Relaxed structures from a DFT study of an O vacancy near the interface of Al2O3 on Ge(001)

They can include metastable forms and reference structures, such as a clean host or a free molecule. Learned potentials proposed many of the starting structures, and made any amorphous part.

A reaction's end (Al52Ge96H6O89), relaxed in HSE06:
243
Lattice="11.3521 0 0 0 11.3521 0 0.9681 0.4424 29.8057" pbc="T T T"
O 8.534 8.744 0.078
Ge 5.022 10.558 0.445
Ge 2.061 1.956 0.521
Ge 4.391 4.23 0.477
Ge 7.479 1.416 0.688
Ge 10.601 4.874 0.74
Ge 1.075 6.543 0.809
Ge 7.472 7.452 0.827
Ge 9.881 9.71 0.865
Ge 3.355 0.314 1.891
Ge 5.979 2.936 1.906
Ge 0.311 3.035 1.925
Ge 3.084 5.745 1.947
Ge 5.849 8.798 1.994
Ge 8.854 5.857 2.099
Ge 0.247 8.477 2.064
Ge 8.783 0.065 2.187
Ge 1.767 10.117 3.213
Ge 4.48 7.249 3.332
Ge 10.299 1.549 3.383
Ge 7.348 4.405 3.361
Ge 4.648 1.595 3.49
Ge 1.774 4.312 3.458
Ge 7.354 10.004 3.545
Ge 10.201 7.233 3.615
Ge 0.38 0.129 4.768
Ge 8.816 2.971 4.772
Ge 5.947 5.848 4.774
Ge 3.096 8.681 4.757
Ge 5.999 0.136 4.904
Ge 3.178 2.948 4.889
Ge 0.331 5.75 4.862
Ge 8.789 8.649 4.968
Ge 4.573 4.42 6.247
Ge 10.237 4.354 6.24
Ge 1.715 7.241 6.236
Ge 4.536 10.052 6.229
Ge 10.274 10.103 6.245
Ge 1.756 1.516 6.264
Ge 7.437 1.564 6.271
Ge 7.363 7.197 6.288
Ge 0.313 2.946 7.649
Ge 8.865 0.151 7.685
Ge 5.988 2.987 7.66
Ge 3.149 5.826 7.657
Ge 8.824 5.775 7.652
Ge 0.291 8.643 7.664
Ge 5.956 8.653 7.659
Ge 3.163 11.459 7.675
Ge 4.584 1.536 9.093
Ge 10.273 1.565 9.104
Ge 1.736 4.372 9.076
Ge 7.414 4.384 9.073
Ge 4.559 7.24 9.072
Ge 10.229 7.195 9.09
Ge 1.723 10.062 9.057
Ge 7.41 10.059 9.073
Ge 3.134 2.928 10.516
Ge 8.822 2.973 10.48
Ge 6.009 5.834 10.451
Ge 11.669 5.776 10.513
Ge 3.122 8.645 10.451
Ge 8.792 8.605 10.503
Ge 0.359 11.5 10.484
Ge 6.031 11.493 10.522
Ge 4.612 4.399 11.823
Ge 10.258 10.07 11.808
Ge 10.232 4.342 11.927
Ge 1.736 7.249 11.895
Ge 4.534 10.049 11.85
Ge 1.733 1.511 12.01
Ge 7.468 1.574 11.951
Ge 7.365 7.194 11.976
Ge 3.213 5.81 13.223
Ge 6.036 3.068 13.295
Ge 5.867 8.643 13.32
Ge 11.652 8.705 13.256
Ge 8.926 11.448 13.29
Ge 11.553 2.868 13.411
Ge 8.834 5.758 13.364
Ge 3.24 11.438 13.383
Ge 1.739 4.425 14.548
Ge 7.319 10.146 14.573
Ge 4.722 1.59 14.692
Ge 10.187 7.363 14.668
Ge 4.537 7.136 14.82
Ge 1.715 10.014 14.774
Ge 7.557 4.239 14.885
Ge 10.322 1.278 14.987
H 1.802 1.584 15.231
Ge 2.833 2.64 15.754
Ge 11.721 5.93 15.841
Ge 6.514 0.607 15.957
Ge 8.557 8.679 16
Ge 6.399 6.042 16.059
Ge 8.402 2.244 16.167
Ge 2.765 8.284 16.162
Ge 0.567 11.29 16.529
O 7.537 7.319 16.633
O 1.43 7.077 16.884
H 11.028 5.165 16.985
H 1.329 1.081 17.182
H 6.077 0.261 17.37
O 9.007 9.619 17.373
O 2.699 2.689 17.483
O 6.223 3.275 17.535
O 3.35 9.092 17.557
O 5.949 5.986 17.829
O 11.66 10.257 17.897
O 8.747 2.315 17.963
O 6.263 9.213 18.073
Al 5.668 4.448 18.643
Al 1.019 6.67 18.642
Al 6.592 7.545 18.564
Al 4.634 9.167 18.684
Al 7.023 2.318 18.828
Al 1.746 3.269 18.753
O 1.865 5.104 18.798
Al 8.559 9.413 19.042
O 11.366 3.1 19.052
O 5.815 1.151 19.153
O 10.718 6.156 19.315
O 8.147 7.675 19.381
Al 9.821 2.209 19.548
O 1.363 8.072 19.547
Al 11.815 9.559 19.466
O 5.045 7.726 19.631
O 4.466 4.703 19.845
O 10.141 9.097 19.893
O 4.399 10.387 19.937
O 6.798 3.858 19.99
Al 11.064 4.587 20.144
O 7.731 10.579 20.065
O 8.118 1.789 20.197
Al 6.028 11.185 20.172
O 2.498 3.079 20.332
Al 2.79 4.935 20.385
Al 9.771 7.388 20.358
O 10.267 0.701 20.564
O 9.637 3.733 20.672
O 1.365 10.669 20.679
Al 3.096 10.479 21.125
O 1.031 5.026 21.227
O 3.041 6.503 21.206
Al 8.514 0.322 21.337
Al 5.624 4.408 21.294
Al 4.549 7.523 21.325
Al 8.132 3.154 21.399
Al 11.62 0.416 21.646
O 5.654 6.128 21.718
O 11.095 7.339 21.729
O 8.732 6.927 21.818
Al 2.709 2.39 21.941
Al 1.385 6.676 21.866
O 3.426 0.655 22.047
O 3.496 8.993 22.038
O 6.227 11.476 21.954
O 4.521 3.3 22.134
O 6.225 8.495 22.148
O 0.952 1.876 22.332
Al 7.053 6.963 22.334
O 7.172 4.209 22.428
O 8.611 1.744 22.479
O 8.487 10.358 22.682
Al 4.905 0.594 23.059
Al 9.992 7.077 23.075
Al 6.751 9.871 23.118
O 11.269 10.871 23.149
O 2.538 3.236 23.551
O 1.622 6.739 23.552
Al 3.845 9.07 23.789
Al 4.256 3.446 23.89
O 5.107 10.379 23.876
O 7.382 6.43 23.994
Al 9.749 10.251 23.978
Al 0.848 2.674 24.065
Al 8.808 1.853 24.186
Al 7.084 4.571 24.171
O 10.337 5.772 24.247
O 9.961 8.447 24.177
O 4.817 1.81 24.325
O 10.26 2.872 24.391
O 4.415 7.589 24.396
O 7.346 2.75 24.622
O 5.271 4.77 24.571
Al 1.032 10.904 24.567
Al 12.09 5.925 24.706
O 2.578 10.022 24.653
O 7.127 9.119 24.843
O 9.012 11.607 24.955
O 1.287 1.223 25.063
O 0.817 4.237 25.178
Al 9.917 4.367 25.389
Al 7.629 7.475 25.396
Al 4.884 6.348 25.464
O 11.185 10.057 25.568
O 8.141 4.691 25.711
Al 10.697 8.246 25.937
Al 5.168 1.456 26.068
O 12.005 6.977 26.131
O 6.572 11.725 26.175
Al 6.414 9.976 26.28
Al 7.293 3.216 26.373
O 9.032 7.634 26.424
Al 3.233 10.149 26.377
O 3.705 0.582 26.472
O 6.323 6.894 26.487
O 2.744 3.103 26.646
O 3.749 5.878 26.735
Al 8.393 11.688 26.705
Al 2.106 1.442 26.761
O 5.638 2.962 26.837
O 8.474 2.132 26.997
Al 0.886 3.834 26.956
O 10.427 4.024 27.046
O 2.75 8.504 26.962
O 4.869 9.603 26.955
O 1.677 10.967 27.217
Al 2.125 6.833 27.267
O 7.918 9.969 27.314
Al 11.254 10.563 27.427
O 11.932 2.167 27.498
O 9.986 11.739 27.542
Al 3.431 4.348 27.62
O 10.703 8.902 27.647
Al 10.131 2.259 27.779
O 1.748 5.086 27.86
Al 8.973 8.672 27.949
Al 6.383 6.83 28.293
Al 3.863 8.608 28.434
O 6.243 5.196 28.887
O 7.986 7.475 28.909
H 5.551 10.495 28.903
O 2.59 1.359 28.997
O 2.528 7.324 28.969
Al 2.119 11.041 28.986
O 5.227 7.787 29.075
H 10.982 5.036 29.176
O 11.758 10.788 29.292
O 3.943 3.772 29.368
O 3.281 9.923 29.44
O 9.635 2.566 29.456
O 7.311 0.736 29.704

A reaction's end (Al52Ge96H6O89), relaxed in HSE06:
243
Lattice="11.3521 0 0 0 11.3521 0 0.9681 0.4424 29.8057" pbc="T T T"
O 8.524 8.734 0.074
Ge 4.995 10.556 0.43
Ge 2.047 1.96 0.523
Ge 4.378 4.233 0.486
Ge 7.453 1.416 0.672
Ge 10.58 4.868 0.733
Ge 1.059 6.535 0.81
Ge 7.454 7.443 0.814
Ge 9.869 9.701 0.862
Ge 3.326 0.302 1.891
Ge 5.949 2.921 1.912
Ge 0.281 3.025 1.923
Ge 3.053 5.725 1.964
Ge 5.815 8.782 1.975
Ge 8.823 5.84 2.092
Ge 0.215 8.457 2.073
Ge 8.751 0.054 2.173
Ge 1.728 10.101 3.213
Ge 4.446 7.239 3.331
Ge 10.258 1.536 3.381
Ge 7.311 4.392 3.361
Ge 4.607 1.581 3.499
Ge 1.733 4.293 3.471
Ge 7.312 9.99 3.534
Ge 10.159 7.212 3.618
Ge 0.324 0.1 4.767
Ge 8.764 2.948 4.773
Ge 5.899 5.826 4.775
Ge 3.049 8.658 4.757
Ge 5.947 0.107 4.906
Ge 3.126 2.92 4.908
Ge 0.278 5.723 4.872
Ge 8.735 8.624 4.968
Ge 10.177 4.325 6.248
Ge 1.665 7.216 6.238
Ge 4.479 10.023 6.236
Ge 1.69 1.478 6.272
Ge 7.379 1.539 6.273
Ge 4.526 4.399 6.258
Ge 7.306 7.17 6.294
Ge 10.214 10.076 6.254
Ge 8.789 0.117 7.692
Ge 11.58 2.893 7.655
Ge 5.93 2.953 7.675
Ge 8.756 5.739 7.663
Ge 3.085 5.794 7.668
Ge 5.886 8.611 7.668
Ge 11.583 8.607 7.669
Ge 3.09 11.415 7.685
Ge 4.502 1.502 9.093
Ge 10.181 1.521 9.13
Ge 1.66 4.315 9.057
Ge 7.36 4.341 9.102
Ge 4.489 7.204 9.097
Ge 10.16 7.161 9.094
Ge 1.651 10.017 9.082
Ge 7.322 10.028 9.079
Ge 3.033 2.874 10.515
Ge 8.737 2.916 10.544
Ge 11.589 5.702 10.489
Ge 5.928 5.776 10.468
Ge 3.047 8.602 10.492
Ge 8.718 8.583 10.496
Ge 11.617 11.446 10.501
Ge 5.927 11.456 10.53
Ge 4.509 4.327 11.823
Ge 10.159 10.037 11.845
Ge 1.655 7.14 11.878
Ge 7.295 7.167 11.95
Ge 4.432 10.044 11.901
Ge 1.623 1.468 12.027
Ge 7.337 1.508 11.997
Ge 10.205 4.274 11.963
Ge 3.124 5.719 13.243
Ge 11.538 8.564 13.202
Ge 5.843 2.97 13.345
Ge 8.76 5.709 13.313
Ge 5.807 8.616 13.303
Ge 8.838 11.438 13.344
Ge 3.026 11.36 13.448
Ge 11.479 2.78 13.503
Ge 1.72 4.307 14.65
Ge 7.253 10.081 14.599
Ge 10.111 7.252 14.662
Ge 4.514 1.465 14.809
Ge 7.411 4.253 14.78
Ge 4.462 7.115 14.757
Ge 1.512 9.851 14.762
Ge 10.024 1.411 15.1
Ge 11.704 5.89 15.859
Ge 6.388 0.506 16.001
Ge 6.285 6.028 16.013
Ge 8.518 8.594 15.995
Ge 2.782 8.284 16.133
H 1.577 0.958 16.15
Ge 3.077 2.936 16.202
Ge 11.722 11.348 16.307
Ge 7.967 2.429 16.37
O 7.463 7.25 16.651
O 1.45 7.067 16.834
H 1.832 2.412 17.147
H 11.025 5.191 17.051
O 9.099 9.494 17.342
O 6.445 3.179 17.408
O 3.596 9.087 17.42
H 5.915 11.446 17.379
O 3.687 3.681 17.718
O 5.827 5.878 17.751
O 8.778 2.353 18.042
O 11.687 10.9 17.99
O 6.485 9.17 18.187
Al 5.332 4.271 18.456
Al 1.02 6.816 18.613
Al 6.62 7.382 18.557
Al 1.976 3.416 18.657
Al 4.782 9.186 18.663
O 1.82 5.23 18.874
Al 7.11 2.432 18.978
O 11.527 3.16 18.987
Al 8.386 9.387 18.965
O 5.841 1.298 19.224
O 1.325 8.355 19.244
O 10.791 6.237 19.347
O 8.168 7.602 19.386
Al 11.728 9.801 19.362
Al 9.949 2.263 19.513
O 5.085 7.717 19.594
O 6.669 3.959 19.773
O 10.093 9.183 19.812
O 4.445 4.839 19.889
O 4.475 10.426 19.889
O 7.752 10.671 20.033
Al 11.241 4.636 20.09
Al 6.062 11.298 20.201
O 8.181 1.903 20.327
O 2.563 3.129 20.289
Al 9.814 7.472 20.332
Al 2.805 5.037 20.435
O 10.334 0.737 20.535
O 9.824 3.753 20.679
O 1.399 10.743 20.668
Al 3.135 10.519 21.071
Al 5.693 4.454 21.18
O 3.032 6.648 21.193
Al 8.608 0.333 21.321
O 1.109 5.056 21.313
Al 4.613 7.564 21.309
Al 8.445 3.134 21.589
Al 11.675 0.475 21.65
O 5.716 6.157 21.721
O 11.189 7.435 21.724
O 8.814 7.004 21.819
Al 2.779 2.434 21.901
O 3.488 0.694 22.003
Al 1.43 6.708 21.955
O 3.564 9.063 22.016
O 6.28 11.514 21.982
O 4.627 3.325 22.098
O 6.269 8.532 22.117
O 1.019 1.928 22.33
O 7.321 4.237 22.343
Al 7.123 7.008 22.299
O 8.85 1.687 22.559
O 8.537 10.36 22.659
Al 4.938 0.619 23.058
Al 10.072 7.13 23.062
Al 6.791 9.903 23.102
O 11.312 10.917 23.151
O 2.62 3.281 23.521
O 1.69 6.789 23.625
Al 4.344 3.473 23.84
Al 3.884 9.105 23.774
O 5.147 10.407 23.882
O 7.437 6.46 23.96
Al 9.793 10.272 23.958
Al 0.935 2.714 24.061
Al 7.147 4.607 24.101
O 10.397 5.802 24.232
O 10.023 8.481 24.181
O 4.851 1.832 24.324
Al 8.894 1.851 24.274
O 10.323 2.91 24.421
O 4.452 7.62 24.382
O 7.398 2.775 24.549
O 5.341 4.796 24.538
Al 1.073 10.937 24.57
Al 12.133 5.95 24.74
O 2.614 10.046 24.652
O 7.158 9.133 24.827
O 9.05 11.581 24.978
O 1.342 1.256 25.065
O 0.89 4.262 25.185
Al 9.954 4.407 25.388
Al 4.911 6.364 25.441
Al 7.656 7.487 25.378
O 11.236 10.086 25.58
O 8.177 4.714 25.669
Al 10.726 8.277 25.94
Al 5.191 1.469 26.064
O 12.019 6.998 26.161
O 6.598 11.738 26.174
Al 7.322 3.236 26.304
Al 6.43 9.984 26.259
O 9.059 7.647 26.41
Al 3.258 10.163 26.378
O 3.732 0.596 26.483
O 6.348 6.901 26.47
O 2.764 3.113 26.684
O 3.772 5.893 26.719
Al 8.412 11.679 26.712
Al 2.133 1.455 26.784
O 5.687 2.975 26.811
O 8.534 2.148 26.882
O 4.89 9.614 26.949
Al 0.916 3.849 26.962
O 10.46 4.064 27.046
O 2.767 8.523 26.976
O 1.697 10.982 27.23
Al 2.145 6.853 27.276
O 7.925 9.968 27.312
Al 11.268 10.586 27.431
O 11.937 2.18 27.495
Al 3.448 4.376 27.629
O 10.709 8.927 27.649
O 9.988 11.751 27.575
Al 10.14 2.282 27.762
O 1.771 5.109 27.87
Al 8.982 8.672 27.94
Al 6.385 6.833 28.278
Al 3.877 8.622 28.445
O 6.215 5.207 28.89
O 7.994 7.464 28.892
H 5.54 10.506 28.878
O 2.59 1.363 28.995
O 2.542 7.335 28.982
Al 2.128 11.041 28.997
O 5.245 7.802 29.07
H 10.969 5.027 29.165
O 11.768 10.787 29.306
O 9.572 2.593 29.418
O 3.94 3.774 29.376
O 3.295 9.931 29.46
O 7.283 0.739 29.689

A reaction's end (Al52Ge96H4O89), relaxed in HSE06:
241
Lattice="11.3521 0 0 0 11.3521 0 0.9681 0.4424 29.8057" pbc="T T T"
O 8.528 8.742 0.077
Ge 5.016 10.546 0.438
Ge 2.058 1.963 0.513
Ge 4.389 4.234 0.477
Ge 7.468 1.41 0.693
Ge 10.592 4.86 0.734
Ge 1.067 6.532 0.811
Ge 7.466 7.444 0.815
Ge 9.877 9.704 0.866
Ge 3.339 0.295 1.879
Ge 5.958 2.917 1.91
Ge 0.294 3.015 1.919
Ge 3.067 5.721 1.958
Ge 5.833 8.775 1.986
Ge 8.837 5.834 2.088
Ge 0.229 8.455 2.071
Ge 8.765 0.045 2.19
Ge 1.755 10.09 3.21
Ge 4.47 7.222 3.331
Ge 10.287 1.522 3.381
Ge 7.335 4.379 3.358
Ge 4.625 1.563 3.491
Ge 1.754 4.276 3.462
Ge 7.336 9.971 3.544
Ge 10.18 7.199 3.614
Ge 0.359 0.088 4.766
Ge 8.795 2.934 4.768
Ge 5.928 5.81 4.775
Ge 3.077 8.643 4.754
Ge 5.972 0.093 4.903
Ge 3.147 2.899 4.899
Ge 0.304 5.707 4.863
Ge 8.763 8.605 4.971
Ge 10.212 4.304 6.245
Ge 4.552 4.371 6.241
Ge 1.698 7.191 6.228
Ge 4.516 10 6.233
Ge 10.255 10.056 6.241
Ge 1.727 1.457 6.28
Ge 7.415 1.518 6.263
Ge 7.341 7.148 6.298
Ge 0.271 2.882 7.66
Ge 5.96 2.929 7.654
Ge 8.792 5.712 7.662
Ge 3.122 5.765 7.653
Ge 0.267 8.583 7.654
Ge 5.924 8.592 7.671
Ge 3.133 11.384 7.689
Ge 8.834 11.445 7.676
Ge 4.559 1.47 9.084
Ge 10.225 1.494 9.117
Ge 1.71 4.302 9.068
Ge 7.377 4.315 9.084
Ge 10.21 7.134 9.081
Ge 4.532 7.16 9.082
Ge 1.7 9.965 9.075
Ge 7.385 10.001 9.071
Ge 3.106 2.854 10.504
Ge 8.755 2.887 10.505
Ge 11.642 5.704 10.5
Ge 5.968 5.751 10.475
Ge 3.084 8.524 10.486
Ge 8.764 8.534 10.49
Ge 5.999 11.429 10.52
Ge 11.674 11.412 10.472
Ge 4.568 4.301 11.847
Ge 4.514 9.96 11.829
Ge 10.229 9.985 11.805
Ge 10.188 4.283 11.897
Ge 1.701 1.424 11.978
Ge 7.387 1.504 12.004
Ge 1.713 7.098 11.952
Ge 7.347 7.124 11.968
Ge 11.612 8.591 13.244
Ge 11.515 2.807 13.338
Ge 3.15 5.601 13.325
Ge 5.853 8.566 13.309
Ge 3.198 11.329 13.342
Ge 8.888 11.366 13.28
Ge 5.907 2.963 13.388
Ge 8.793 5.67 13.36
Ge 7.306 10.063 14.581
Ge 1.717 4.114 14.688
Ge 10.192 7.228 14.668
Ge 1.688 9.908 14.725
Ge 4.551 1.454 14.794
Ge 4.531 7.036 14.784
Ge 10.281 1.286 14.906
Ge 7.492 4.185 14.895
Ge 6.483 0.543 15.949
Ge 11.762 5.808 15.852
Ge 2.516 2.136 16.025
Ge 8.609 8.618 15.979
Ge 6.397 6.02 16.087
Ge 2.832 8.247 16.11
Ge 8.377 2.213 16.152
Ge 0.767 11.57 16.278
O 7.518 7.324 16.662
O 1.5 7.025 16.801
H 11.042 5.201 17.074
O 9.123 9.586 17.315
O 3.578 9.099 17.407
H 6.134 11.553 17.384
O 6.219 3.316 17.539
O 2.749 2.659 17.66
O 8.754 2.34 17.936
O 5.952 6.002 17.855
O 11.87 11.005 17.92
O 6.446 9.28 18.18
Al 1.042 6.789 18.585
Al 6.66 7.542 18.571
Al 5.64 4.465 18.661
Al 4.744 9.231 18.655
Al 7.042 2.366 18.822
Al 1.748 3.346 18.825
O 1.864 5.195 18.826
Al 8.48 9.483 18.956
O 11.366 3.202 19.057
O 5.834 1.207 19.163
O 1.338 8.355 19.181
O 10.777 6.288 19.333
Al 11.813 9.85 19.281
O 8.211 7.723 19.38
Al 9.847 2.282 19.541
O 5.092 7.778 19.603
O 10.17 9.267 19.763
O 4.461 4.775 19.875
O 4.436 10.433 19.909
O 6.787 3.901 19.998
Al 11.065 4.7 20.149
O 7.764 10.662 20.065
O 8.153 1.86 20.183
Al 6.058 11.25 20.189
Al 9.842 7.563 20.329
O 2.49 3.194 20.402
Al 2.785 5.036 20.402
O 10.304 0.788 20.577
O 9.639 3.827 20.657
O 1.393 10.773 20.652
Al 3.118 10.554 21.091
O 3.014 6.645 21.158
Al 8.569 0.386 21.323
Al 5.635 4.475 21.309
O 1.018 5.116 21.267
Al 4.582 7.614 21.304
Al 8.145 3.223 21.388
Al 11.657 0.481 21.654
O 5.67 6.205 21.712
O 11.169 7.503 21.725
O 8.791 7.045 21.802
Al 1.403 6.733 21.929
O 3.451 0.72 22.038
Al 2.733 2.459 21.976
O 3.528 9.077 22.026
O 6.236 11.525 21.967
O 6.253 8.563 22.128
O 4.545 3.362 22.162
Al 7.097 7.032 22.309
O 0.98 1.934 22.363
O 7.195 4.288 22.42
O 8.619 1.81 22.47
O 8.517 10.423 22.676
Al 4.916 0.645 23.068
Al 10.039 7.166 23.058
Al 6.774 9.937 23.109
O 11.294 10.931 23.153
O 2.56 3.299 23.588
O 1.675 6.774 23.599
Al 3.862 9.134 23.784
Al 4.282 3.499 23.915
O 5.126 10.433 23.887
O 7.409 6.492 23.972
Al 9.77 10.315 23.979
Al 0.865 2.723 24.086
Al 8.815 1.911 24.178
Al 7.105 4.639 24.163
O 10.363 5.836 24.223
O 9.987 8.513 24.18
O 4.824 1.855 24.338
O 10.271 2.924 24.391
O 4.426 7.65 24.392
O 7.354 2.811 24.61
O 5.293 4.832 24.575
Al 1.047 10.961 24.578
Al 12.1 5.973 24.729
O 2.59 10.071 24.658
O 7.143 9.17 24.833
O 9.018 11.666 24.952
O 1.297 1.275 25.089
O 12.162 4.286 25.198
Al 9.936 4.421 25.385
Al 7.638 7.524 25.385
Al 4.884 6.405 25.461
O 11.193 10.116 25.574
O 8.159 4.747 25.703
Al 10.701 8.301 25.938
Al 5.171 1.497 26.079
O 12.004 7.027 26.146
O 6.577 0.417 26.178
Al 6.419 10.018 26.271
Al 7.3 3.269 26.361
O 9.039 7.677 26.415
Al 3.242 10.188 26.384
O 3.711 0.621 26.488
O 6.33 6.936 26.477
O 2.74 3.143 26.663
O 3.751 5.922 26.733
Al 8.394 11.734 26.703
Al 2.112 1.481 26.797
O 5.644 3.012 26.83
O 8.472 2.18 26.996
Al 0.885 3.873 26.974
O 2.753 8.544 26.976
O 4.877 9.638 26.951
O 10.425 4.067 27.053
O 1.677 10.999 27.227
Al 2.125 6.876 27.276
O 7.922 10.007 27.308
Al 11.251 10.61 27.431
O 9.983 0.432 27.549
O 11.927 2.209 27.523
Al 3.434 4.392 27.623
O 10.699 8.95 27.647
Al 10.123 2.303 27.789
O 1.752 5.13 27.868
Al 8.97 8.705 27.945
Al 6.379 6.853 28.284
Al 3.863 8.638 28.446
O 6.23 5.221 28.888
O 7.984 7.49 28.892
H 5.562 10.487 28.89
O 2.592 1.376 28.979
O 2.526 7.355 28.981
Al 2.115 11.057 28.993
O 5.228 7.812 29.073
H 10.974 5.022 29.169
O 11.754 10.81 29.306
O 3.939 3.786 29.367
O 9.616 2.586 29.469
O 3.285 9.951 29.456
O 7.305 0.728 29.703
